Relaxed surfaces of ZrCaP2 (P-3m1)

Miller indices refer to the conventional cell with roughly a = 3.8 Å, c = 6.8 Å. A slab's termination, or an adsorbate's site, needn't be the most stable one. Unless it was free, the lattice is the bulk crystal's, which may come from another functional.

A (10-10) slab (3 Ca, 6 P and 3 Zr atoms), relaxed in r2SCAN:
12
Lattice="3.8284 0 0 0 6.922 0 0 0 23.8612" pbc="T T F"
P 0 5.338 7.7
Ca 1.914 3.389 8.504
Zr 1.914 6.666 8.786
P 0 1.5 9.62
P 1.914 5.338 10.943
Zr 0 0 11.931
Ca 0 3.461 11.931
P 1.914 1.584 12.919
P 0 5.422 14.241
Zr 1.914 0.256 15.075
Ca 1.914 3.533 15.358
P 0 1.584 16.161

A (10-10) slab with F added as an adsorbate (6 Ca, 1 F, 12 P and 6 Zr atoms), relaxed in r2SCAN with the first 14 atoms held:
25
Lattice="-7.6567 0 0 -3.8284 -6.922 0 0 0 23.8612" pbc="T T F"
P -7.657 -1.584 6.45
P -3.828 -1.584 6.45
Ca -9.571 -3.533 7.254
Ca -5.743 -3.533 7.254
Zr -5.743 -0.256 7.536
Zr -1.914 -0.256 7.536
P -7.657 -5.422 8.37
P -3.828 -5.422 8.37
P -5.743 -1.584 9.693
P -1.914 -1.584 9.693
Ca -7.657 -3.461 10.681
Ca -3.828 -3.461 10.681
Zr -3.828 0 10.681
Zr 0 0 10.681
P -5.743 -5.339 11.648
P -9.571 -5.391 11.691
P -7.714 -1.496 12.895
P -3.771 -1.496 12.895
Zr -5.743 -6.66 13.798
Zr -9.571 -6.839 14.048
Ca -1.914 -3.457 14.031
Ca -5.743 -3.278 14.365
P -7.647 -5.343 14.903
P -3.839 -5.343 14.903
F -5.743 -1.399 15.483

A (10-10) slab with F added as an adsorbate (6 Ca, 1 F, 12 P and 6 Zr atoms), relaxed in r2SCAN with the first 14 atoms held:
25
Lattice="-7.6567 0 0 -3.8284 -6.922 0 0 0 23.8612" pbc="T T F"
P -7.657 -1.584 6.45
P -3.828 -1.584 6.45
Ca -9.571 -3.533 7.254
Ca -5.743 -3.533 7.254
Zr -5.743 -0.256 7.536
Zr -1.914 -0.256 7.536
P -7.657 -5.422 8.37
P -3.828 -5.422 8.37
P -5.743 -1.584 9.693
P -1.914 -1.584 9.693
Ca -7.657 -3.461 10.681
Ca -3.828 -3.461 10.681
Zr -3.828 0 10.681
Zr 0 0 10.681
P -9.583 -5.353 11.805
P -5.73 -5.353 11.805
P -7.657 -1.615 12.855
P -3.828 -1.596 12.942
Zr -9.437 -6.9 13.802
Zr -5.876 -6.9 13.802
Ca -9.56 -3.508 14.274
Ca -5.754 -3.509 14.272
F -3.828 -4.321 14.861
P -7.656 -1.167 15.043
P -7.656 -5.618 15.079
